Relaxed structures: amorphous SiO2/HfO2 with an oxide layer of 75% Nb and 25% V

Each slab has the added oxide between SiO2 below and HfO2 above. Learned potentials melted, quenched and relaxed it. DFT then relaxed only its middle, for up to 12 steps.

A slab (Hf24Nb6O116Si24V2), relaxed in r2SCAN:
172
Lattice="10.5 0 0 0 10.5 0 0 0 30" pbc="T T F"
O 3.506 0.895 5.247
O 6.03 0.002 5.374
O 0.724 1.404 5.397
O 8.492 1.073 5.475
O 3.828 8.836 5.686
Si 4.524 10.298 5.91
Si 2.151 1.126 6.13
O 1.508 7.546 6.247
Si 7.138 0.727 6.32
Si 9.848 1.529 6.254
O 7.426 4.479 6.303
O 4.62 3.964 6.359
O 1.972 4.996 6.456
O 9.909 5.659 6.537
O 9.697 3.078 6.661
Si 2.565 8.672 6.73
O 6.497 2.115 6.89
Si 0.924 6.165 6.921
O 1.912 10.171 6.851
O 2.488 2.455 7.026
Si 6.124 3.7 6.962
Si 3.104 3.962 7.026
Si 8.919 4.444 7.009
O 4.598 0.019 7.548
O 7.571 10.186 7.503
O 9.974 0.565 7.567
O 3.237 8.404 8.204
Si 8.942 10.105 8.385
O 6.092 4.233 8.505
O 3.309 4.565 8.491
O 0.801 6.593 8.49
O 8.658 4.427 8.627
O 9.435 8.549 8.62
Si 4.135 9.627 8.833
Si 10.291 7.449 9.468
O 3.172 0.015 9.749
O 6.548 6.695 9.665
O 8.679 0.399 9.794
O 5.156 8.85 9.781
O 4.25 2.575 9.95
Si 6.234 5.106 9.872
Si 3.623 4.07 9.988
Si 8.973 4.798 10.167
O 9.358 6.37 10.226
O 6.062 0.748 10.384
O 4.786 5.013 10.612
Si 6.23 7.989 10.59
O 0.512 8.297 10.621
O 7.482 4.554 10.783
Si 7.505 0.141 10.874
O 10.129 3.924 10.889
O 2.282 3.998 10.855
O 7.452 9.017 10.888
Si 4.962 1.713 11.089
O 1.043 0.424 11.196
Si 2.65 0.079 11.272
Si 0.985 4.083 11.794
Si 0.736 9.387 11.782
O 3.811 0.947 11.984
O 5.775 7.544 12.079
O 5.759 2.573 12.195
O 2.356 9.216 12.157
O 7.754 0.841 12.328
O 0.984 5.622 12.405
O 10.074 9.412 12.883
O 1.072 3.114 13.079
Si 6.747 1.781 13.22
O 6.697 5.498 13.37
Si 6.499 7.106 13.46
O 9.162 4.891 13.687
O 7.827 7.969 13.833
V 0.172 5.7 13.958
O 5.81 0.809 14.133
O 7.471 2.941 14.064
Si 7.674 4.543 14.233
O 10.485 7.262 14.407
O 2.748 1.463 14.609
Nb 9.292 9.012 14.606
O 5.47 7.383 14.668
Nb 4.166 0.385 15.033
Nb 1.368 2.833 15.054
O 3.492 9.114 15.133
O 0.964 4.837 15.163
O 8.448 0.072 15.257
O 0.499 9.627 15.445
O 10.46 1.994 15.669
O 7.502 4.967 15.77
V 4.225 7.63 15.829
O 3.442 6.131 15.997
O 9.203 8.165 16.507
O 2.421 3.289 16.568
O 4.584 0.739 16.716
Nb 8.698 1.099 16.939
O 5.348 3.277 16.927
O 8.411 2.896 17.061
O 4.964 8.089 17.216
Nb 0.253 8.944 17.169
Hf 3.8 4.572 17.354
Nb 6.978 4.257 17.486
O 1.646 7.808 17.493
O 7.131 0.664 17.786
O 5.576 5.633 17.761
O 10.167 0.27 17.859
Hf 5.283 1.553 18.541
O 7.815 5.289 18.857
O 3.339 5.837 18.931
O 3.457 0.696 19.071
O 6.627 3.051 19.078
O 3.668 3.261 19.056
O 0.346 3.148 19.153
O 0.055 5.947 19.232
Hf 5.209 7.186 19.214
O 10.388 8.482 19.224
O 7.078 8.076 19.277
O 3.53 8.344 19.346
Hf 1.924 2.074 19.488
Hf 1.752 7.108 19.556
Hf 8.841 6.948 19.652
O 5.588 0.323 20.174
O 8.693 0.263 20.508
O 1.529 0.433 20.591
O 5.446 5.684 20.551
Hf 3.575 9.808 20.632
Hf 7.14 4.209 20.732
Hf 0.031 4.419 20.672
Hf 3.711 4.538 20.75
Hf 7.09 9.606 20.724
Hf 10.373 9.82 20.784
O 1.875 5.602 20.951
O 8.774 5.661 21.104
O 1.994 3.083 21.179
O 8.825 3.171 21.193
O 8.826 8.312 21.235
O 1.772 8.43 21.156
O 5.263 8.463 21.167
O 5.294 3.232 21.271
O 0.071 4.312 22.836
O 3.556 4.312 22.836
O 7.061 4.311 22.832
O 0.07 9.563 22.839
O 3.565 9.561 22.843
O 7.069 9.562 22.845
O 0.07 1.785 23.038
O 3.568 1.785 23.036
O 7.072 1.786 23.033
O 0.064 7.037 23.031
O 3.564 7.036 23.037
O 7.065 7.036 23.028
Hf 1.818 2.903 23.324
Hf 5.318 2.902 23.317
Hf 8.821 2.9 23.32
Hf 1.814 8.153 23.324
Hf 5.316 8.153 23.327
Hf 8.816 8.153 23.323
Hf 0.07 0.314 24.427
Hf 3.569 0.316 24.427
Hf 7.071 0.319 24.427
Hf 0.064 5.567 24.421
Hf 3.562 5.564 24.421
Hf 7.063 5.566 24.416
O 5.322 1.465 24.847
O 1.815 4.273 24.798
O 5.311 4.272 24.786
O 8.815 4.275 24.787
O 5.316 6.713 24.849
O 8.811 6.715 24.848
O 1.817 9.522 24.799
O 5.318 9.523 24.8
O 8.823 9.523 24.797
O 1.821 1.465 24.854
O 8.819 1.466 24.854
O 1.81 6.716 24.851

A slab (Hf24Nb6O116Si24V2), relaxed in r2SCAN:
172
Lattice="10.5 0 0 0 10.5 0 0 0 30" pbc="T T F"
O 3.889 1.062 5.449
O 4.682 3.587 5.365
O 5.248 6.187 5.442
O 7.399 4.626 5.477
O 4.439 8.883 5.539
O 2.062 2.992 5.802
O 0.279 1.008 5.881
Si 5.783 4.693 5.86
Si 3.622 2.554 6.088
O 9.86 3.636 6.053
O 8.658 9.953 6.138
O 9.553 6.292 6.211
Si 5.192 7.603 6.237
Si 4.602 10.347 6.246
O 6.201 0.14 6.414
Si 0.587 2.57 6.373
Si 8.778 4.847 6.377
O 6.732 8.081 6.514
O 0.325 8.695 6.648
Si 10.162 10.208 6.679
Si 7.301 9.563 6.916
Si 10.303 7.266 7.302
O 5.727 4.439 7.453
O 4.367 7.405 7.607
O 3.867 2.398 7.708
O 4.069 10.345 7.791
O 8.222 4.952 7.924
O 1.017 6.368 7.918
O 0.714 2.523 7.989
O 10.142 0.188 8.233
O 9.318 7.638 8.547
O 7.586 9.566 8.519
Si 6.739 4.906 8.61
Si 4.22 1.172 8.733
Si 10.347 1.604 9
Si 4.479 6.776 9.081
O 8.978 2.378 9.244
O 3.276 5.65 9.165
O 5.984 6.2 9.239
Si 1.687 5.982 9.326
O 5.676 1.262 9.431
Si 8.493 8.671 9.532
O 3.154 1.303 9.896
O 6.925 3.901 9.861
O 0.908 4.804 10.13
O 1.544 7.37 10.134
O 4.128 7.81 10.309
O 0.641 1.279 10.369
Si 8.171 3.063 10.457
O 9.38 9.618 10.535
O 7.457 7.976 10.603
Si 2.066 0.724 10.899
Si 6.112 1.124 10.99
Si 2.676 8.095 11.025
O 2.308 9.651 10.98
O 7.561 1.798 11.273
O 9.14 4.042 11.302
O 6.027 10.076 11.422
Si 0.143 4.598 11.558
O 5.1 2.016 11.896
Si 6.838 8.748 11.912
Si 9.537 9.647 12.173
O 2.309 1.278 12.387
O 0.173 5.967 12.386
O 0.874 3.485 12.457
O 2.463 7.455 12.509
O 0.134 8.552 12.525
O 8.088 9.283 12.792
O 9.953 0.533 12.915
O 5.946 7.857 12.93
Si 0.911 7.253 13.056
Si 1.837 2.53 13.277
V 4.705 2.347 13.563
O 3.197 3.304 13.705
O 5.832 3.154 14.447
O 4.679 0.949 14.477
O 1.17 1.959 14.645
O 0.83 7.176 14.643
V 6.134 7.545 14.706
Nb 10.029 0.953 14.829
O 8.664 2.187 14.941
O 7.66 7.543 15.108
O 5.462 6.041 15.232
O 10.142 9.582 15.269
O 5.313 8.739 15.748
O 2.482 8.455 16.245
Hf 5.532 1.746 16.274
Nb 0.569 8.251 16.291
O 3.943 3.144 16.457
O 0.137 3.824 16.485
Hf 5.091 4.779 16.717
O 10.092 1.253 16.798
Hf 8.828 2.996 16.846
O 6.743 3.554 16.811
O 3.997 0.437 16.947
O 7.06 0.812 16.977
Hf 1.974 3.626 17.047
O 3.114 5.441 17.099
O 10.44 6.664 17.144
Nb 4.021 9.011 17.126
O 0.378 9.346 17.839
O 4.489 7.473 18.294
O 1.835 1.903 18.429
O 9.058 4.564 18.531
O 5.263 2.018 18.626
O 2.698 9.514 18.639
O 8.665 2.034 18.672
O 5.015 4.885 18.748
Hf 10.351 0.663 18.778
O 1.742 4.496 18.826
O 8.536 7.213 18.817
O 5.339 9.88 18.764
Hf 6.97 0.753 19.027
Nb 10.079 6.199 18.963
O 8.645 9.95 19.045
Hf 3.591 0.844 19.058
Nb 3.279 6.005 19.111
O 1.568 6.932 19.07
Hf 1.695 8.66 20.237
O 10.454 2.255 20.325
Hf 5.367 3.511 20.259
Hf 8.687 3.493 20.268
Nb 8.421 8.492 20.302
Hf 5.137 8.601 20.321
Hf 1.663 3.242 20.372
O 6.974 2.231 20.463
O 3.488 2.337 20.467
O 10.223 7.629 20.496
O 3.468 7.443 20.552
O 6.843 7.548 20.573
O 0.386 10.191 20.558
O 7.006 4.701 20.737
O 3.437 4.872 20.701
O 10.402 4.888 20.686
O 6.919 10.013 20.764
O 3.575 10.113 20.783
O 1.731 3.686 22.377
O 5.23 3.686 22.377
O 8.725 3.688 22.38
O 1.74 8.936 22.373
O 5.242 8.936 22.378
O 8.736 8.938 22.374
O 1.733 0.965 22.567
O 5.234 0.964 22.574
O 8.733 0.968 22.571
O 1.734 6.215 22.571
O 5.237 6.215 22.573
O 8.735 6.215 22.572
Hf 3.484 5.102 22.858
Hf 6.983 5.101 22.861
Hf 10.483 5.102 22.86
Hf 3.483 10.351 22.857
Hf 6.984 10.351 22.86
Hf 10.483 10.353 22.853
Hf 1.731 2.437 23.96
Hf 5.23 2.439 23.962
Hf 8.73 2.438 23.964
Hf 1.737 7.689 23.959
Hf 5.239 7.689 23.964
Hf 8.737 7.689 23.961
O 3.479 3.736 24.335
O 6.974 3.733 24.338
O 10.476 3.733 24.334
O 3.488 8.987 24.334
O 6.99 8.985 24.336
O 10.487 8.985 24.326
O 3.478 1.294 24.383
O 6.982 1.291 24.388
O 10.483 1.29 24.384
O 3.486 6.545 24.383
O 6.988 6.541 24.388
O 10.488 6.543 24.387

A slab (Hf24Nb6O116Si24V2), relaxed in r2SCAN:
172
Lattice="10.5 0 0 0 10.5 0 0 0 30" pbc="T T F"
O 6.337 0.711 5.432
O 6.951 3.549 5.362
O 4.456 2.57 5.733
O 8.089 6.135 5.688
O 9.718 8.455 5.745
Si 6.037 2.273 5.874
O 7.079 8.586 5.914
O 1.895 8.942 5.896
O 0.237 0.528 6.039
Si 7.242 4.876 6.335
Si 8.378 7.651 6.28
Si 0.393 9.435 6.338
O 2.039 2.406 6.369
O 3.613 6.975 6.424
O 4.548 9.423 6.404
Si 6.135 9.835 6.353
O 5.799 5.492 6.728
Si 3.227 8.515 6.751
Si 0.662 1.818 6.945
O 9.952 2.892 6.86
Si 3.451 2.865 6.988
O 3.433 4.455 7.271
Si 4.321 5.8 7.294
O 6.229 2.314 7.471
O 8.01 4.345 7.679
O 8.595 7.397 7.867
O 6.647 10.227 7.851
O 0.296 9.447 7.951
Si 8.977 3.139 8.143
O 2.76 8.645 8.325
O 3.767 2.085 8.406
Si 6.831 1.205 8.472
O 0.946 1.65 8.556
O 8.358 1.677 8.574
O 4.397 6.359 8.791
Si 1.286 8.733 9.013
O 0.512 7.299 9.189
Si 9.341 7.417 9.308
O 9.819 3.612 9.504
O 5.95 1.325 9.797
Si 4.366 1.7 9.892
Si 0.744 0.953 10.013
O 8.992 8.786 10.071
O 1.333 9.902 10.132
O 8.688 6.252 10.23
Si 4.506 6.848 10.309
O 3.595 0.382 10.394
O 9.766 0.707 10.614
O 6.095 6.956 10.57
O 3.782 8.261 10.553
Si 0.289 3.574 10.829
O 1.25 2.231 10.89
O 1.252 4.875 10.885
O 4.312 2.737 11.146
Si 7.381 6.178 11.183
O 3.68 5.862 11.298
Si 9.213 9.838 11.279
Si 3.73 9.623 11.403
O 6.946 4.678 11.618
O 7.773 10.227 11.839
Si 2.175 5.728 11.913
O 5.148 9.695 12.132
O 1.453 7.17 12.167
O 9.969 3.549 12.253
O 10.276 9.236 12.355
O 2.506 9.552 12.478
Si 4.801 2.478 12.69
O 7.549 6.707 12.726
O 6.104 1.503 12.822
Si 6.463 10.406 12.755
Si 1.206 8.63 12.853
O 5.201 3.915 13.343
O 2.347 4.954 13.32
Nb 6.622 5.146 13.544
O 3.612 1.807 13.588
Nb 9.69 3.581 14.135
O 6.752 9.632 14.111
O 7.887 4.094 14.392
O 1.157 8.562 14.467
O 6.163 6.422 14.945
O 0.126 4.859 14.991
O 10.031 2.101 15.091
Nb 2.463 4.658 15.218
O 4.266 9.823 15.18
Nb 3.416 0.919 15.311
Hf 5.833 8.472 15.418
O 4.217 4.652 15.643
O 2.094 2.935 15.759
O 1.82 0.46 16.083
O 7.238 1.284 16.056
V 0.314 8.711 16.05
O 9.837 7.338 16.151
O 9.763 10.052 16.258
O 1.962 5.994 16.399
O 4.594 1.763 16.482
O 4.522 7.424 16.723
O 7.191 8.815 16.688
O 6.556 3.812 16.914
Hf 0.551 1.901 16.951
Hf 5.381 5.59 17.01
V 6.238 2.16 17.053
Hf 0.036 5.672 17.24
O 1.362 8.541 17.367
O 10.413 3.721 17.496
Hf 8.161 10.335 17.598
Hf 3.027 7.484 18.203
O 9.829 1.123 18.353
O 7.04 1.37 18.438
O 3.979 5.491 18.387
O 3.774 9.313 18.557
O 9.121 6.1 18.73
O 6.447 6.195 18.665
O 1.76 2.231 18.772
O 1.216 6.186 18.802
O 9.075 8.982 18.816
O 4.981 2.603 18.92
O 6.615 9.221 19.081
Nb 7.551 7.586 19.414
Nb 3.368 2.395 19.816
Hf 10.386 2.331 20.09
O 8.543 2.796 20.111
O 3.777 7.427 20.147
Hf 4.822 9.421 20.204
Hf 6.673 2.347 20.263
Hf 4.777 5.634 20.323
Hf 10.387 6.002 20.314
O 3.623 0.713 20.513
Hf 10.218 9.215 20.455
O 0.564 4.133 20.749
O 3.449 4.064 20.662
O 0.531 0.527 20.803
O 6.208 7.488 20.836
O 8.865 7.561 20.827
O 0.94 7.747 20.8
O 6.254 0.524 20.898
O 6.208 4.229 20.851
O 4.871 2.352 22.485
O 10.122 2.351 22.478
O 4.872 5.851 22.485
O 10.122 5.852 22.479
O 4.873 9.351 22.484
O 10.123 9.351 22.48
O 2.15 2.346 22.68
O 7.398 2.347 22.68
O 2.15 5.847 22.678
O 7.398 5.848 22.679
O 2.151 9.347 22.676
O 7.4 9.346 22.68
Hf 1.038 0.596 22.963
Hf 6.287 0.596 22.969
Hf 1.037 4.097 22.963
Hf 6.286 4.097 22.968
Hf 1.037 7.596 22.962
Hf 6.286 7.597 22.968
Hf 3.623 2.345 24.069
Hf 8.875 2.346 24.064
Hf 3.622 5.846 24.069
Hf 8.874 5.846 24.065
Hf 3.622 9.345 24.067
Hf 8.875 9.345 24.066
O 4.918 0.598 24.441
O 10.169 0.6 24.436
O 4.918 4.098 24.443
O 10.169 4.098 24.435
O 4.918 7.599 24.442
O 10.17 7.599 24.437
O 2.478 0.596 24.491
O 7.73 0.596 24.492
O 2.477 4.097 24.491
O 7.729 4.097 24.491
O 2.477 7.596 24.49
O 7.729 7.596 24.493

A slab (Hf24Nb6O116Si24V2), relaxed in r2SCAN:
172
Lattice="10.5 0 0 0 10.5 0 0 0 30" pbc="T T F"
O 7.549 8.555 5.286
O 10.416 8.448 5.423
O 9.002 6.321 5.467
O 5.518 10.246 5.63
O 6.22 2.295 5.817
Si 8.935 7.883 5.827
O 3.552 1.296 5.927
O 8.865 1.651 6.011
O 2.268 9.375 6.039
O 2.024 6.709 6.08
O 0.997 1.225 6.156
O 0.493 4.634 6.226
Si 5.123 1.172 6.308
O 8.237 4.099 6.277
Si 1.264 8.144 6.326
Si 6.49 9.203 6.365
Si 7.66 2.62 6.529
Si 9.44 5.14 6.495
Si 2.34 0.419 6.561
Si 1.809 5.321 6.946
Si 10.136 1.412 6.981
O 3.163 4.462 7.248
O 5.609 8.139 7.22
O 8.773 8.165 7.435
O 7.305 10.165 7.413
O 9.89 0.076 7.859
O 5.156 1.197 7.945
O 0.75 8.021 7.875
O 10.246 2.674 8.009
O 9.471 5.821 7.973
O 7.465 2.416 8.133
Si 8.641 9.618 8.137
O 2.434 0.303 8.171
O 1.423 5.681 8.499
O 5.323 3.706 8.646
Si 4.047 4.688 8.64
O 4.529 6.225 8.652
Si 0.167 6.698 8.672
Si 5.025 7.752 8.696
Si 6.013 2.256 8.842
O 3.753 8.69 9.113
Si 2.549 9.771 9.451
Si 10.319 2.794 9.65
O 8.407 9.446 9.707
O 6.252 7.841 9.773
O 0.963 9.425 9.782
O 3.22 4.45 9.97
O 1.39 2.521 10.108
O 10.208 7.094 10.113
O 10.043 4.311 10.221
O 6.163 1.741 10.37
O 9.294 1.858 10.504
Si 7.343 8.661 10.638
Si 2.397 3.5 10.94
O 2.674 10.197 11.097
Si 1.036 9.814 11.37
O 6.515 9.778 11.441
Si 9.841 7.385 11.639
Si 6.377 0.846 11.695
O 3.565 2.734 11.749
O 8.267 7.831 11.683
Si 10.402 4.526 11.81
O 0.204 0.542 11.957
O 1.524 4.402 11.966
Si 9.491 1.659 12.201
O 0.408 8.502 12.164
O 9.95 5.958 12.394
O 7.751 1.298 12.562
O 9.769 3.255 12.569
O 5.114 0.921 12.706
Si 3.872 1.912 13.081
O 2.373 1.487 13.63
O 9.697 1.331 13.966
O 4.563 2.69 14.335
O 2.753 9.122 14.289
Hf 7.913 1.273 14.836
Nb 1.111 1.763 15.027
O 7.89 3.262 15.037
O 9.152 5.691 15.241
O 0.227 3.379 15.466
O 8.344 9.892 15.469
V 3.468 9.099 15.698
O 0.666 0.09 15.806
O 4.402 7.432 15.79
O 4.232 0.138 15.952
O 2.468 2.17 16.233
Hf 4.516 2.262 16.199
Nb 9.051 3.579 16.427
O 4.843 4.33 16.549
O 9.119 1.593 16.568
O 6.408 1.544 16.695
Nb 8.735 6.562 16.706
Nb 9.672 9.943 16.745
O 7.254 7.772 16.859
O 9.983 8.111 16.933
O 2.285 8.806 16.942
O 7.564 4.945 17.026
O 2.478 5.38 17.034
Nb 4.217 6.019 16.953
O 10.085 4.971 17.616
O 8.234 10.088 18.337
O 8.3 3.061 18.479
O 3.453 7.197 18.505
Hf 1.38 4.735 18.559
O 5.611 6.343 18.576
O 0.3 10.086 18.584
Hf 6.932 1.338 18.676
O 5.71 10.055 18.743
O 0.592 2.767 18.768
O 2.966 2.873 18.761
O 5.752 3.123 18.816
O 8.251 6.595 18.832
Hf 7.026 8.379 18.771
Hf 1.762 8.506 18.847
O 2.785 0.046 18.939
Hf 7.088 4.768 18.981
O 0.829 6.709 18.968
V 1.974 1.537 19.452
O 3.225 5.079 20.036
Nb 4.307 6.695 20.139
Hf 9.589 3.043 20.166
Hf 4.376 3.258 20.241
Hf 9.723 6.606 20.231
Hf 4.38 10.128 20.242
Hf 9.548 10.086 20.176
O 8.426 1.32 20.283
O 8.408 8.444 20.33
O 8.466 4.751 20.459
O 3.172 8.4 20.48
O 5.625 1.355 20.584
O 0.47 4.776 20.58
O 5.686 8.238 20.552
O 0.55 1.311 20.67
O 5.659 4.955 20.681
O 0.431 8.467 20.671
O 3.074 1.56 20.798
O 4.555 3.131 22.319
O 9.808 3.135 22.309
O 4.557 6.628 22.319
O 9.808 6.627 22.309
O 4.561 10.128 22.317
O 9.811 10.127 22.309
O 1.835 3.123 22.511
O 7.082 3.127 22.514
O 1.835 6.623 22.513
O 7.084 6.626 22.515
O 1.838 10.123 22.508
O 7.085 10.126 22.51
Hf 0.725 1.372 22.793
Hf 5.972 1.375 22.803
Hf 0.722 4.873 22.796
Hf 5.97 4.877 22.804
Hf 0.725 8.372 22.794
Hf 5.973 8.376 22.802
Hf 3.306 3.122 23.903
Hf 8.56 3.126 23.897
Hf 3.307 6.622 23.903
Hf 8.561 6.624 23.898
Hf 3.308 10.122 23.9
Hf 8.562 10.124 23.895
O 2.161 1.371 24.324
O 4.603 1.376 24.274
O 7.416 1.375 24.324
O 9.855 1.378 24.263
O 2.16 4.87 24.326
O 4.601 4.877 24.277
O 7.413 4.876 24.327
O 9.854 4.878 24.27
O 2.161 8.374 24.325
O 4.603 8.375 24.274
O 7.415 8.377 24.325
O 9.855 8.374 24.265

A slab (Hf24Nb6O116Si24V2), relaxed in r2SCAN:
172
Lattice="10.5 0 0 0 10.5 0 0 0 30" pbc="T T F"
O 5.884 4.93 5.306
O 6.747 2.186 5.393
O 7.482 9.965 5.459
O 4.007 6.961 5.591
O 6.456 7.503 5.604
O 4.28 2.982 5.755
O 2.08 8.963 5.799
O 2.395 1.121 5.875
O 1.597 6.34 5.928
Si 5.82 3.424 5.962
O 1.711 3.65 5.959
Si 5.43 6.338 6.034
Si 7.099 0.85 6.259
Si 2.645 7.499 6.28
O 8.898 7.745 6.317
Si 7.484 8.54 6.271
Si 2.865 2.581 6.396
O 9.919 5.189 6.378
Si 1.023 4.974 6.57
Si 1.762 10.338 6.63
O 0.201 0.15 6.959
O 5.765 0.5 7.159
Si 9.241 6.435 7.207
O 8.332 1.097 7.279
O 6.34 3.605 7.503
O 5.428 6.012 7.649
O 7.07 8.876 7.819
O 7.943 5.783 7.899
O 2.886 7.628 7.885
O 3.097 2.569 7.995
Si 9.657 0.679 8.089
O 2.472 10.2 8.073
O 1.308 4.886 8.172
Si 6.574 5.019 8.286
O 10.321 6.966 8.329
Si 6.027 9.979 8.409
Si 3.154 8.936 8.807
O 10.076 2.051 8.884
O 4.735 9.194 8.937
Si 2.382 3.763 8.953
O 9.362 9.997 9.109
O 6.588 0.304 9.687
O 3.632 4.504 9.677
O 6.246 4.989 9.846
Si 10.321 6.901 9.971
O 1.625 2.928 10.117
O 2.681 8.45 10.29
Si 0.198 2.225 10.366
O 9.133 5.893 10.496
O 1.151 6.103 10.504
Si 4.808 5.06 10.632
Si 9.689 9.917 10.686
O 10.192 8.355 10.774
O 3.27 0.534 10.952
O 0.189 0.703 11.019
O 4.401 6.543 11.123
Si 6.978 0.621 11.22
O 9.828 3.309 11.202
O 7.167 2.244 11.385
O 8.333 10.254 11.53
Si 3.366 7.725 11.586
Si 9.316 4.778 11.675
O 5.249 4.134 11.916
Si 1.421 5.734 12.07
O 5.839 0.305 12.313
Si 6.685 3.476 12.311
O 2.371 4.437 12.294
O 7.882 4.566 12.39
Nb 3.921 0.298 12.501
O 4.078 8.804 12.525
O 2.227 7.044 12.578
O 10.447 5.405 12.696
O 3.653 2.146 13.207
Si 2.715 3.403 13.5
O 6.488 2.984 13.881
O 2.53 10.229 14.007
O 1.283 2.818 14.051
O 3.282 4.333 14.713
O 0.789 8.227 15.147
O 9.777 1.227 15.291
Nb 2.693 8.979 15.303
O 3.515 7.257 15.425
V 6.314 3.404 15.547
O 10.029 4.37 15.628
Nb 0.427 2.65 15.715
O 5.967 5.068 15.807
Hf 3.991 5.482 16.051
O 4.208 9.823 16.108
O 4.977 2.571 16.262
O 7.674 2.906 16.365
O 9.024 6.913 16.355
O 6.902 0.414 16.626
O 1.922 2.55 16.84
Nb 0.067 8.307 16.813
Nb 8.666 1.093 16.903
V 9.768 5.516 16.895
O 9.414 9.715 16.898
O 1.77 9.402 17.045
Hf 4.975 0.762 17.11
O 0.791 6.244 17.208
O 9.916 2.426 17.492
O 3.234 5.146 17.821
O 8.966 5.062 18.37
O 3.358 0.826 18.561
O 6.072 4.725 18.82
O 0.679 8.055 18.84
O 5.84 0.488 18.921
O 8.518 0.705 18.85
Hf 1.888 2.506 18.866
O 3.224 7.925 18.93
O 6.048 7.869 18.956
O 8.544 7.906 19.001
O 0.822 0.807 19.062
O 0.938 4.351 19.111
Hf 2.1 6.217 19.094
Hf 2.128 9.66 19.192
Hf 7.308 6.198 19.272
Hf 7.344 9.565 19.385
O 3.559 2.853 20.003
Hf 4.665 1.028 20.425
Hf 9.864 0.978 20.443
O 8.909 2.916 20.415
Hf 4.94 4.348 20.384
Nb 9.987 4.369 20.428
Hf 4.65 7.88 20.426
O 3.614 5.969 20.453
Hf 9.951 7.924 20.495
O 3.589 9.737 20.628
O 8.838 5.946 20.706
O 0.849 6.244 20.837
O 8.807 9.686 20.803
O 0.823 2.614 20.885
O 6.134 6.179 20.943
O 0.848 9.557 20.89
O 5.931 2.603 20.951
O 6.099 9.563 20.957
O 4.918 0.893 22.556
O 10.167 0.896 22.554
O 4.914 4.383 22.558
O 10.163 4.383 22.565
O 4.917 7.884 22.552
O 10.165 7.882 22.554
O 2.192 0.886 22.745
O 2.188 7.88 22.743
O 7.439 7.888 22.75
O 7.442 0.89 22.753
O 2.188 4.382 22.759
O 7.439 4.387 22.762
Hf 1.072 2.634 23.044
Hf 6.324 2.637 23.046
Hf 1.071 6.131 23.044
Hf 6.324 6.136 23.041
Hf 1.076 9.634 23.032
Hf 6.326 9.638 23.04
Hf 3.658 0.883 24.136
Hf 8.911 0.887 24.139
Hf 3.659 4.381 24.141
Hf 8.907 4.386 24.148
Hf 3.656 7.881 24.131
Hf 8.908 7.886 24.137
O 4.948 2.635 24.516
O 10.2 2.633 24.518
O 4.947 6.135 24.508
O 10.198 6.138 24.515
O 4.947 9.634 24.503
O 10.199 9.638 24.499
O 2.508 2.629 24.57
O 7.76 2.636 24.575
O 2.509 6.136 24.567
O 7.758 6.141 24.569
O 2.509 9.631 24.557
O 7.76 9.637 24.568
